Relaxed structures from a DFT study of Ir(111) under a methylated silica monolayer that faces it with 4 methyl groups per Si8O12 cell

They can include metastable forms and reference structures, such as a clean host or a free molecule. Learned potentials proposed many of the starting structures, and made any amorphous part.

A slab (Ir52), relaxed in r2SCAN+rVV10 with the first 26 atoms held:
52
Lattice="9.4881 2.3477 0 -6.7772 7.0431 0 0 0 30" pbc="T T F"
Ir 0 0 7.5
Ir -1.355 2.348 7.5
Ir 1.355 2.348 7.5
Ir 4.066 2.348 7.5
Ir 6.777 2.348 7.5
Ir -2.711 4.695 7.5
Ir 0 4.695 7.5
Ir 2.711 4.695 7.5
Ir 5.422 4.695 7.5
Ir -4.066 7.043 7.5
Ir -1.355 7.043 7.5
Ir 1.355 7.043 7.5
Ir 4.066 7.043 7.5
Ir 0 1.565 9.713
Ir 2.711 1.565 9.713
Ir 5.422 1.565 9.713
Ir -1.355 3.913 9.713
Ir 1.355 3.913 9.713
Ir 4.066 3.913 9.713
Ir 6.777 3.913 9.713
Ir -5.422 6.261 9.713
Ir -2.711 6.261 9.713
Ir 0 6.261 9.713
Ir 2.711 6.261 9.713
Ir 5.422 6.261 9.713
Ir 1.355 8.608 9.713
Ir 1.355 0.783 11.893
Ir -2.711 3.13 11.893
Ir 0 3.13 11.893
Ir 2.711 3.13 11.893
Ir 5.422 3.13 11.893
Ir 8.133 3.13 11.893
Ir -4.066 5.478 11.893
Ir -1.355 5.478 11.893
Ir 1.355 5.478 11.893
Ir 4.066 5.478 11.893
Ir -2.711 7.826 11.893
Ir 0 7.826 11.893
Ir 2.711 7.826 11.893
Ir 0 0 14.068
Ir -1.355 2.348 14.068
Ir 1.355 2.348 14.068
Ir 4.066 2.348 14.068
Ir 6.777 2.348 14.068
Ir -2.711 4.695 14.068
Ir 0 4.695 14.068
Ir 2.711 4.695 14.068
Ir 5.422 4.695 14.068
Ir -4.066 7.043 14.068
Ir -1.355 7.043 14.068
Ir 1.355 7.043 14.068
Ir 4.066 7.043 14.068

A slab (C8H24Ir52O12Si8), relaxed in r2SCAN+rVV10 with the first 26 atoms held:
104
Lattice="9.4881 2.3477 0 -6.7772 7.0431 0 0 0 30" pbc="T T F"
Ir 0 0 7.5
Ir -1.355 2.348 7.5
Ir 1.355 2.348 7.5
Ir 4.066 2.348 7.5
Ir 6.777 2.348 7.5
Ir -2.711 4.695 7.5
Ir 0 4.695 7.5
Ir 2.711 4.695 7.5
Ir 5.422 4.695 7.5
Ir -4.066 7.043 7.5
Ir -1.355 7.043 7.5
Ir 1.355 7.043 7.5
Ir 4.066 7.043 7.5
Ir 0 1.565 9.713
Ir 2.711 1.565 9.713
Ir 5.422 1.565 9.713
Ir -1.355 3.913 9.713
Ir 1.355 3.913 9.713
Ir 4.066 3.913 9.713
Ir 6.777 3.913 9.713
Ir -5.422 6.261 9.713
Ir -2.711 6.261 9.713
Ir 0 6.261 9.713
Ir 2.711 6.261 9.713
Ir 5.422 6.261 9.713
Ir 1.355 8.608 9.713
Ir 1.356 0.782 11.888
Ir -2.711 3.13 11.891
Ir 0 3.13 11.888
Ir 2.711 3.13 11.89
Ir 5.423 3.131 11.893
Ir 8.132 3.13 11.891
Ir -4.066 5.478 11.891
Ir -1.354 5.478 11.891
Ir 1.355 5.478 11.889
Ir 4.067 5.477 11.888
Ir -2.712 7.825 11.892
Ir 0 7.825 11.889
Ir 2.711 7.826 11.889
Ir -1.353 2.346 14.066
Ir 1.356 2.348 14.063
Ir 4.065 2.349 14.068
Ir 6.778 2.348 14.067
Ir 9.486 2.346 14.065
Ir -2.709 4.695 14.067
Ir -0.001 4.697 14.069
Ir 2.71 4.693 14.064
Ir 5.422 4.696 14.069
Ir -4.066 7.043 14.07
Ir -1.357 7.043 14.066
Ir 1.36 7.042 14.064
Ir 4.063 7.045 14.064
H 7.524 1.908 16.912
H -0.303 4.318 16.938
H 5.971 4.475 16.915
H 4.458 5.4 16.869
H -4.746 6.2 16.928
H -3.788 7.692 16.901
H 1.217 3.413 16.959
H -0.147 7.427 16.963
H 1.267 0.697 17.339
H -3.513 3.844 17.344
H 1.207 5.113 17.445
C 5.398 5.265 17.414
C -4.587 7.16 17.43
H 5.831 1.882 17.46
C 0.638 4.18 17.484
C 0.003 8.381 17.479
Si 0.331 3.681 19.231
Si 5.069 4.828 19.173
Si -4.143 6.9 19.199
O 1.919 7.21 19.241
Si 0.553 8.108 19.216
O -0.465 2.254 19.28
O 4.292 3.392 19.253
O -2.786 5.995 19.3
O 4.114 5.912 19.895
O 2.945 1.245 19.966
O 7.673 2.448 19.978
O 1.739 3.577 20.033
O -0.582 4.751 20.029
O 6.457 4.777 20.013
O -5.369 6.188 19.988
O -0.625 7.378 20.063
Si 3.216 7.208 20.239
Si 3.152 2.815 20.276
Si 7.87 4.02 20.286
Si -1.509 6.039 20.323
C -1.109 1.9 22.041
C 3.701 3.04 22.02
C 2.664 7.139 21.995
C -2.091 6.001 22.07
H -0.164 1.383 22.226
H 4.649 2.522 22.182
H 3.852 4.098 22.246
H -2.683 5.099 22.248
H 2.064 6.241 22.162
H 2.05 8.007 22.245
H -0.964 2.958 22.273
H -2.721 6.866 22.289
H 2.968 2.643 22.725
H 7.63 3.848 22.727
H 3.515 7.115 22.679
H -1.253 6.004 22.77

A slab (C8H24Ir52O12Si8), relaxed in r2SCAN+rVV10 with the first 26 atoms held:
104
Lattice="9.4881 2.3477 0 -6.7772 7.0431 0 0 0 30" pbc="T T F"
Ir 0 0 7.5
Ir -1.355 2.348 7.5
Ir 1.355 2.348 7.5
Ir 4.066 2.348 7.5
Ir 6.777 2.348 7.5
Ir -2.711 4.695 7.5
Ir 0 4.695 7.5
Ir 2.711 4.695 7.5
Ir 5.422 4.695 7.5
Ir -4.066 7.043 7.5
Ir -1.355 7.043 7.5
Ir 1.355 7.043 7.5
Ir 4.066 7.043 7.5
Ir 0 1.565 9.713
Ir 2.711 1.565 9.713
Ir 5.422 1.565 9.713
Ir -1.355 3.913 9.713
Ir 1.355 3.913 9.713
Ir 4.066 3.913 9.713
Ir 6.777 3.913 9.713
Ir -5.422 6.261 9.713
Ir -2.711 6.261 9.713
Ir 0 6.261 9.713
Ir 2.711 6.261 9.713
Ir 5.422 6.261 9.713
Ir 1.355 8.608 9.713
Ir 1.355 0.782 11.889
Ir -2.711 3.13 11.888
Ir -0.001 3.13 11.891
Ir 2.711 3.13 11.889
Ir 5.421 3.13 11.89
Ir 8.133 3.13 11.891
Ir -4.067 5.478 11.89
Ir -1.356 5.479 11.891
Ir 1.355 5.478 11.89
Ir 4.065 5.477 11.891
Ir -2.711 7.826 11.889
Ir -0.001 7.825 11.891
Ir 2.711 7.825 11.889
Ir -0.001 0.001 14.067
Ir -1.354 2.348 14.067
Ir 1.356 2.347 14.066
Ir 4.066 2.349 14.065
Ir 6.776 2.349 14.067
Ir -2.713 4.698 14.065
Ir -0.002 4.693 14.065
Ir 2.711 4.697 14.069
Ir 5.42 4.693 14.066
Ir -4.068 7.042 14.064
Ir -1.355 7.043 14.072
Ir 1.354 7.043 14.064
Ir 4.069 7.042 14.066
H -1.07 7.104 16.742
H -2.616 3.325 16.817
H 1.408 3.942 16.781
H -6.092 7.201 16.96
H 3.802 7.824 16.988
H 4.342 1.14 17.096
H 3.056 4.494 17.135
H 2.106 8.335 17.069
H 6.542 3.966 17.156
H -2.58 6.443 17.399
C -1.896 7.296 17.44
C 3.122 8.581 17.393
H -1.345 2.298 17.5
C 2.021 4.503 17.494
C 7.069 4.854 17.517
H 1.668 5.538 17.501
O 2.429 2.223 19.137
Si -1.238 7.531 19.146
O 6.556 1.754 19.171
Si 1.881 3.752 19.169
Si 6.518 5.32 19.211
O 4.92 5.615 19.207
Si 3.227 8.634 19.231
O -0.407 6.226 19.645
O 0.33 3.702 19.662
O -2.227 4.324 19.726
O -4.774 6.732 19.713
O 8.936 2.652 19.846
O 2.903 7.172 19.866
Si 2.744 1.044 20.221
O -2.435 7.796 20.222
Si 7.373 2.611 20.297
O 6.824 4.139 20.295
O 2.729 4.589 20.285
Si -0.753 4.758 20.259
Si 3.747 5.856 20.316
C 2.196 1.516 21.915
H 1.121 1.708 21.917
C 7.18 1.88 21.977
H -4.353 4.552 22.029
C 4.442 6.055 22.009
H 0.781 7.899 21.981
C -0.703 4.787 22.099
H 6.131 1.855 22.276
H 2.703 2.422 22.254
H 4.99 5.162 22.316
H -0.993 3.816 22.508
H 0.303 5.02 22.454
H -1.388 5.541 22.493
H 2.402 0.718 22.632
H 7.738 2.453 22.721
H 3.653 6.244 22.74

A slab (C8H24Ir52O12Si8), relaxed in r2SCAN+rVV10 with the first 26 atoms held:
104
Lattice="9.4881 2.3477 0 -6.7772 7.0431 0 0 0 30" pbc="T T F"
Ir 0 0 7.5
Ir -1.355 2.348 7.5
Ir 1.355 2.348 7.5
Ir 4.066 2.348 7.5
Ir 6.777 2.348 7.5
Ir -2.711 4.695 7.5
Ir 0 4.695 7.5
Ir 2.711 4.695 7.5
Ir 5.422 4.695 7.5
Ir -4.066 7.043 7.5
Ir -1.355 7.043 7.5
Ir 1.355 7.043 7.5
Ir 4.066 7.043 7.5
Ir 0 1.565 9.713
Ir 2.711 1.565 9.713
Ir 5.422 1.565 9.713
Ir -1.355 3.913 9.713
Ir 1.355 3.913 9.713
Ir 4.066 3.913 9.713
Ir 6.777 3.913 9.713
Ir -5.422 6.261 9.713
Ir -2.711 6.261 9.713
Ir 0 6.261 9.713
Ir 2.711 6.261 9.713
Ir 5.422 6.261 9.713
Ir 1.355 8.608 9.713
Ir 1.355 0.783 11.891
Ir -2.71 3.13 11.891
Ir -0.001 3.131 11.894
Ir 2.711 3.13 11.89
Ir 5.422 3.13 11.891
Ir 8.132 3.13 11.889
Ir -4.066 5.479 11.887
Ir -1.355 5.477 11.89
Ir 1.356 5.478 11.889
Ir 4.066 5.479 11.891
Ir -2.712 7.827 11.889
Ir 0 7.825 11.888
Ir 2.712 7.825 11.889
Ir -1.357 2.346 14.071
Ir 1.357 2.346 14.067
Ir 4.067 2.348 14.07
Ir 6.776 2.343 14.064
Ir -2.71 4.697 14.064
Ir 0.001 4.696 14.067
Ir 2.711 4.695 14.066
Ir 5.42 4.696 14.065
Ir -6.774 7.041 14.065
Ir -4.067 7.045 14.065
Ir -1.356 7.043 14.065
Ir 1.355 7.047 14.065
Ir 4.066 7.042 14.069
H -1.039 1.862 16.575
H -0.006 6.217 16.736
H 4.229 7.022 16.771
H 3.061 2.203 17.04
H 4.192 3.564 17.135
H 6.834 3.731 17.123
H -0.095 4.492 17.139
H 4.8 1.896 17.188
H -3.687 5.387 17.178
C -1.804 2.033 17.347
H -2.143 3.07 17.28
H -5.169 6.35 17.337
H 1.416 5.383 17.377
C 0.327 5.453 17.446
C 3.986 2.555 17.507
C -4.741 5.351 17.466
Si -1.085 1.662 19.003
O 8.731 2.428 19.128
Si -0.181 5.931 19.15
O 0.308 2.471 19.19
Si 4.525 7.099 19.194
Si 3.818 2.556 19.342
O 5.128 5.596 19.322
O -1.806 5.981 19.261
O 0.353 7.421 19.519
O 2.949 7.071 19.589
O 2.61 3.54 19.813
O 3.49 1.066 19.884
Si 1.753 8.104 19.982
O 5.182 3.081 20.061
O 7.389 4.481 20.194
Si 1.063 3.41 20.288
O 0.396 4.893 20.266
O -4.211 5.707 20.283
Si -2.863 6.614 20.335
Si 5.774 4.56 20.401
C 1.738 8.441 21.792
H 1.424 1.725 22.018
H 7.721 2.102 22.048
C 0.937 2.703 21.984
C -2.161 6.624 22.038
C 5.401 5.061 22.132
H -1.319 7.318 22.09
H 2.69 8.867 22.117
H -0.108 2.576 22.275
H 4.32 5.124 22.278
H -1.796 5.634 22.321
H 5.826 6.041 22.357
H 1.571 7.518 22.353
H 1.423 3.348 22.719
H 5.8 4.34 22.849
H -2.906 6.94 22.771

A slab (C8H24Ir52O12Si8), relaxed in r2SCAN+rVV10 with the first 26 atoms held:
104
Lattice="9.4881 2.3477 0 -6.7772 7.0431 0 0 0 30" pbc="T T F"
Ir 0 0 7.5
Ir -1.355 2.348 7.5
Ir 1.355 2.348 7.5
Ir 4.066 2.348 7.5
Ir 6.777 2.348 7.5
Ir -2.711 4.695 7.5
Ir 0 4.695 7.5
Ir 2.711 4.695 7.5
Ir 5.422 4.695 7.5
Ir -4.066 7.043 7.5
Ir -1.355 7.043 7.5
Ir 1.355 7.043 7.5
Ir 4.066 7.043 7.5
Ir 0 1.565 9.713
Ir 2.711 1.565 9.713
Ir 5.422 1.565 9.713
Ir -1.355 3.913 9.713
Ir 1.355 3.913 9.713
Ir 4.066 3.913 9.713
Ir 6.777 3.913 9.713
Ir -5.422 6.261 9.713
Ir -2.711 6.261 9.713
Ir 0 6.261 9.713
Ir 2.711 6.261 9.713
Ir 5.422 6.261 9.713
Ir 1.355 8.608 9.713
Ir 1.355 0.782 11.891
Ir -2.71 3.13 11.888
Ir 0 3.13 11.891
Ir 2.711 3.13 11.891
Ir 5.421 3.131 11.891
Ir 8.133 3.13 11.89
Ir -4.066 5.478 11.89
Ir -1.355 5.477 11.892
Ir 1.356 5.478 11.888
Ir 4.067 5.478 11.89
Ir -2.711 7.826 11.888
Ir 0 7.826 11.89
Ir 2.71 7.826 11.89
Ir 0 0 14.071
Ir -1.355 2.347 14.065
Ir 1.358 2.348 14.066
Ir 4.065 2.348 14.067
Ir 6.775 2.347 14.066
Ir -2.712 4.699 14.066
Ir -0.001 4.694 14.069
Ir 2.712 4.695 14.065
Ir 5.422 4.695 14.068
Ir -4.068 7.041 14.065
Ir -1.352 7.042 14.065
Ir 1.354 7.044 14.064
Ir 4.066 7.042 14.065
H 0.263 4.219 16.782
H 5.346 5.09 16.784
H -2.999 7.805 16.838
H 1.963 8.859 16.76
H -3.379 4.323 17.019
H 1.861 4.949 17.018
H 0.084 0.997 17.114
H 5.375 1.473 17.11
H -2.498 2.839 17.438
C 0.85 4.879 17.433
C 6.008 5.666 17.444
H 0.398 5.874 17.406
H -5.878 6.492 17.414
C 4.357 1.408 17.507
H 3.911 2.406 17.481
C 2.648 9.358 17.455
Si 5.312 5.732 19.147
O 3.851 6.442 19.12
Si 8.739 2.276 19.165
O 1.576 2.751 19.174
O 7.287 3.003 19.205
Si 0.885 4.222 19.153
O -1.786 6.275 19.217
Si -2.425 7.769 19.216
O 1.708 7.802 19.697
O -0.61 4.019 19.77
O 5.077 4.249 19.78
O -3.932 7.607 19.813
O 1.705 5.217 20.147
O 0.255 0.668 20.212
O 5.203 1.667 20.236
O -3.2 4.207 20.157
Si 2.624 6.553 20.191
Si 1.625 1.538 20.267
Si 6.056 3.047 20.277
Si -1.799 5.018 20.258
C 3.254 6.802 21.904
C 1.87 2.188 21.972
H 2.797 2.763 22.026
C 6.677 3.329 21.987
H 7.249 4.259 22.031
C -1.549 5.583 21.992
H 3.866 7.705 21.951
H -0.602 6.119 22.081
H 3.873 5.958 22.216
H 7.336 2.515 22.299
H 1.048 2.849 22.257
H -2.35 6.261 22.297
H 2.433 6.904 22.617
H 1.923 1.378 22.702
H 5.856 3.395 22.704
H -1.535 4.741 22.687

A slab (C8H24Ir52O12Si8), relaxed in r2SCAN+rVV10 with the first 26 atoms held:
104
Lattice="9.4881 2.3477 0 -6.7772 7.0431 0 0 0 30" pbc="T T F"
Ir 0 0 7.5
Ir -1.355 2.348 7.5
Ir 1.355 2.348 7.5
Ir 4.066 2.348 7.5
Ir 6.777 2.348 7.5
Ir -2.711 4.695 7.5
Ir 0 4.695 7.5
Ir 2.711 4.695 7.5
Ir 5.422 4.695 7.5
Ir -4.066 7.043 7.5
Ir -1.355 7.043 7.5
Ir 1.355 7.043 7.5
Ir 4.066 7.043 7.5
Ir 0 1.565 9.713
Ir 2.711 1.565 9.713
Ir 5.422 1.565 9.713
Ir -1.355 3.913 9.713
Ir 1.355 3.913 9.713
Ir 4.066 3.913 9.713
Ir 6.777 3.913 9.713
Ir -5.422 6.261 9.713
Ir -2.711 6.261 9.713
Ir 0 6.261 9.713
Ir 2.711 6.261 9.713
Ir 5.422 6.261 9.713
Ir 1.355 8.608 9.713
Ir 1.356 0.783 11.891
Ir -2.711 3.13 11.89
Ir 0 3.13 11.889
Ir 2.711 3.131 11.889
Ir 5.422 3.131 11.89
Ir 8.133 3.131 11.892
Ir -4.067 5.478 11.89
Ir -1.355 5.478 11.89
Ir 1.356 5.479 11.892
Ir 4.066 5.478 11.889
Ir -2.712 7.825 11.891
Ir 0 7.826 11.888
Ir 2.711 7.826 11.89
Ir -1.355 2.347 14.069
Ir 1.357 2.348 14.064
Ir 4.068 2.348 14.066
Ir 6.776 2.349 14.065
Ir -2.709 4.695 14.065
Ir -0.001 4.698 14.066
Ir 2.71 4.695 14.067
Ir 5.421 4.696 14.066
Ir -4.067 7.044 14.071
Ir -1.358 7.041 14.065
Ir 1.357 7.044 14.068
Ir 4.065 7.043 14.065
Ir 2.71 9.39 14.066
H -1.009 2.14 16.81
H -4.154 6.054 16.762
H 0.726 7.111 16.785
H 3.911 3.201 16.897
H -1.732 3.734 17.093
H 3.147 4.785 17.07
H -0.14 8.62 17.096
H 1.794 0.523 17.169
H 0.023 3.526 17.215
H 4.898 4.621 17.289
C -0.941 3.051 17.419
H -3.228 7.425 17.402
H 1.607 8.521 17.402
C 3.935 4.135 17.468
C -4.179 6.888 17.471
C 0.663 7.972 17.462
Si -1.121 2.649 19.208
Si -4.441 6.268 19.187
O -1.037 6.554 19.236
Si 0.345 7.405 19.185
Si 3.674 3.805 19.261
O 3.683 7.735 19.258
O 6.971 4.2 19.436
O 2.252 3.047 19.46
O -3.257 5.276 19.686
O 1.5 6.405 19.737
O 0.058 1.67 19.751
O 4.807 2.816 19.882
O -1.04 4.002 20.111
O 3.753 5.182 20.127
Si -1.737 5.465 20.228
O -4.473 7.514 20.24
O 0.314 8.67 20.214
Si 3.024 6.627 20.256
Si 1.543 1.901 20.374
Si 6.332 3.05 20.398
C -1.666 6.045 21.974
C 3.103 7.208 22.002
C 1.502 2.416 22.14
H -2.192 6.998 22.071
H 2.558 8.149 22.105
H 0.942 3.348 22.245
C 6.408 3.568 22.163
H 5.853 4.499 22.302
H -0.63 6.194 22.29
H 4.138 7.38 22.308
H 2.515 2.583 22.516
H 7.442 3.74 22.471
H -2.127 5.326 22.654
H 2.665 6.479 22.686
H 1.031 1.657 22.768
H 5.98 2.81 22.821

A slab (C8H24O12Si8), relaxed in r2SCAN+rVV10 with the first 52 atoms held:
52
Lattice="9.4881 2.3477 0 -6.7772 7.0431 0 0 0 30" pbc="T T F"
Si 1.634 5.411 19.051
H 0.742 0.796 16.205
H -5.821 6.091 16.304
H 4.135 1.716 16.48
H -2.763 3.127 16.702
H -4.473 7.17 16.685
H 2.566 4.903 16.827
H 1.595 6.381 16.791
C -5.552 7.04 16.772
H 4.35 3.349 17.107
H -3.734 4.556 17.082
H -1.97 4.643 17.155
C 3.878 2.384 17.304
H 2.795 2.52 17.313
C -2.832 4.002 17.352
C 2.312 5.806 17.382
H 3.219 6.405 17.487
Si -6.092 7.071 18.533
O 1.875 8.887 18.622
O 6.103 1.631 18.829
Si 4.492 1.73 18.911
O 0.604 4.155 18.95
O 0.812 1.533 19.14
Si -2.864 3.504 19.124
O -2.868 7.292 19.214
O 5.359 4.87 19.393
O -1.518 2.689 19.527
O -5.179 6.081 19.459
Si 0.706 8.296 19.58
O 0.831 6.678 19.67
Si 0.083 2.846 19.764
O 4.07 2.711 20.149
O -2.973 4.802 20.107
O 2.814 5.034 20.103
Si -3.703 6.253 20.139
Si 4.228 4.314 20.421
H 7.474 3.057 21.226
C 7.563 1.97 21.276
C 0.449 2.99 21.565
H 1.525 3.062 21.736
H 1.736 8.764 21.755
H 2.512 0.8 21.902
C -3.822 6.846 21.876
H -0.02 8.63 21.906
H -0.019 3.887 21.977
H 0.07 2.126 22.115
C 4.674 4.625 22.179
H -2.833 6.906 22.334
H 5.617 4.144 22.443
H 4.779 5.697 22.359
H -4.437 6.18 22.483
H 3.901 4.245 22.85

A slab (C8H24O12Si8), relaxed in r2SCAN+rVV10 with the first 52 atoms held:
52
Lattice="9.4881 2.3477 0 -6.7772 7.0431 0 0 0 30" pbc="T T F"
Si 5.06 4.679 19.159
H -3.26 6.661 16.381
H 1.633 8.005 16.398
H 1.134 3.623 16.608
H -0.6 3.964 16.658
H -0.027 2.293 16.754
H -2.376 8.124 16.838
H 2.634 1.063 16.891
H 5.968 4.425 16.889
H 4.797 5.75 16.961
H 3.306 8.05 16.977
C 0.186 3.32 17.058
H 2.353 6.563 17.119
C -3.247 7.507 17.07
C 2.31 7.653 17.178
C 5.609 5.257 17.499
H -3.063 3.626 17.615
Si -3.187 6.94 18.82
Si 1.714 8.168 18.842
O 8.41 2.746 18.925
Si 0.269 3.443 18.893
O 3.771 3.695 19.019
O -4.496 6.03 19.126
O -1.878 6.019 19.111
O 0.224 7.586 19.131
O 0.518 4.977 19.369
O 1.474 2.519 19.473
O -1.111 2.926 19.588
Si -0.415 6.244 19.788
O 3.659 1.155 19.855
O 6.21 3.83 19.934
Si 3.007 2.639 19.999
Si 7.828 3.804 20.023
O 2.671 7.622 20.046
O 4.678 5.929 20.12
Si 4.274 7.486 20.285
C -0.523 6.394 21.62
C 8.341 3.371 21.737
H -0.061 1.061 21.829
C 3.089 3.183 21.756
H 2.631 4.168 21.866
H -1.168 7.23 21.899
H 8.015 2.364 22.007
C -4.738 5.707 21.97
H 0.469 6.566 22.045
H 4.127 3.255 22.091
H -3.674 5.525 22.14
H -0.928 5.482 22.064
H -4.917 6.776 22.093
H 2.567 2.486 22.415
H -1.576 1.725 22.455
H 4.19 7.523 22.741

A slab (C8H24O12Si8), relaxed in r2SCAN+rVV10 with the first 52 atoms held:
52
Lattice="9.4881 2.3477 0 -6.7772 7.0431 0 0 0 30" pbc="T T F"
Si -0.283 8.293 19.01
H 3.557 4.091 16.405
H -4.59 6.659 16.415
H -1.546 3.237 16.627
H 2.822 5.688 16.568
H -0.135 8.066 16.564
H 1.428 1.188 16.689
H 4.543 5.472 16.914
H 3.155 0.975 17.01
H 5.843 2.533 17.023
H -2.324 4.777 17.02
C 3.558 5.007 16.999
H -0.564 4.619 17.137
C -4.599 7.533 17.068
H 7.601 2.387 17.157
C 6.658 1.85 17.276
C -1.512 4.099 17.296
Si 3.179 4.659 18.767
Si -4.961 7.067 18.812
O 1.756 3.879 18.884
O 3.119 8.605 18.887
Si -1.658 3.584 19.058
O -1.646 7.427 19.163
O 6.467 5.079 19.266
O -3.842 6.07 19.445
O 0.928 7.304 19.444
O -0.44 2.616 19.519
O 4.282 3.681 19.457
O 3.183 6.029 19.641
O 1.804 1.34 19.769
Si 1.118 2.802 19.934
Si 2.484 7.472 19.877
O -1.615 4.883 20.046
O 6.519 2.507 20.053
Si -2.375 6.319 20.106
Si 5.734 3.929 20.151
C 2.669 7.972 21.64
C 1.323 3.391 21.667
H 0.809 4.345 21.797
C -2.468 6.91 21.847
H 2.139 8.91 21.82
H 2.38 3.538 21.904
C 5.592 4.448 21.911
H -3.045 7.837 21.892
H 3.721 8.121 21.893
H 5.006 5.367 21.983
H -1.47 7.111 22.244
H 6.578 4.64 22.341
H 2.261 7.214 22.313
H 0.91 2.678 22.383
H 5.106 3.68 22.516
H -2.948 6.174 22.495

A slab (C8H24O12Si8), relaxed in r2SCAN+rVV10 with the first 52 atoms held:
52
Lattice="9.4881 2.3477 0 -6.7772 7.0431 0 0 0 30" pbc="T T F"
Si 1.852 3.76 19.168
H -2.618 3.333 16.812
H 1.4 3.916 16.757
H -1.11 6.985 16.815
H 0.796 0.239 16.918
H 3.921 7.909 16.924
H 2.224 8.411 16.945
H 3.016 4.524 17.147
H 6.6 3.968 17.167
H -2.464 8.075 17.15
C 3.223 8.653 17.315
H -1.324 2.361 17.527
C -2.402 2.532 17.521
C 1.977 4.491 17.483
H 1.593 5.514 17.493
H -2.6 6.354 17.533
C -1.915 7.205 17.518
O 6.543 1.726 19.189
O 2.422 2.239 19.154
Si 6.512 5.317 19.214
O 4.913 5.603 19.196
Si -1.258 7.507 19.211
Si 3.247 8.664 19.155
O 8.931 2.671 19.747
O 0.309 3.697 19.679
O -4.777 6.747 19.717
O 2.894 7.19 19.748
O -2.246 4.316 19.763
O -0.432 6.222 19.771
Si 2.725 1.062 20.245
Si 7.392 2.604 20.271
O 6.815 4.122 20.283
O 2.698 4.626 20.263
Si -0.774 4.729 20.32
Si 3.72 5.889 20.271
O -2.453 7.825 20.275
C 2.142 1.532 21.927
H 1.065 1.714 21.909
C 7.283 1.885 21.963
H -4.427 4.648 21.982
C 4.38 6.142 21.97
H 0.895 7.908 21.96
C -0.722 4.678 22.158
H 6.246 1.851 22.306
H 2.634 2.445 22.269
H 4.933 5.264 22.309
H -0.997 3.686 22.525
H 0.281 4.909 22.522
H -1.417 5.404 22.587
H 2.345 0.74 22.651
H 7.862 2.471 22.679
H 3.575 6.337 22.682
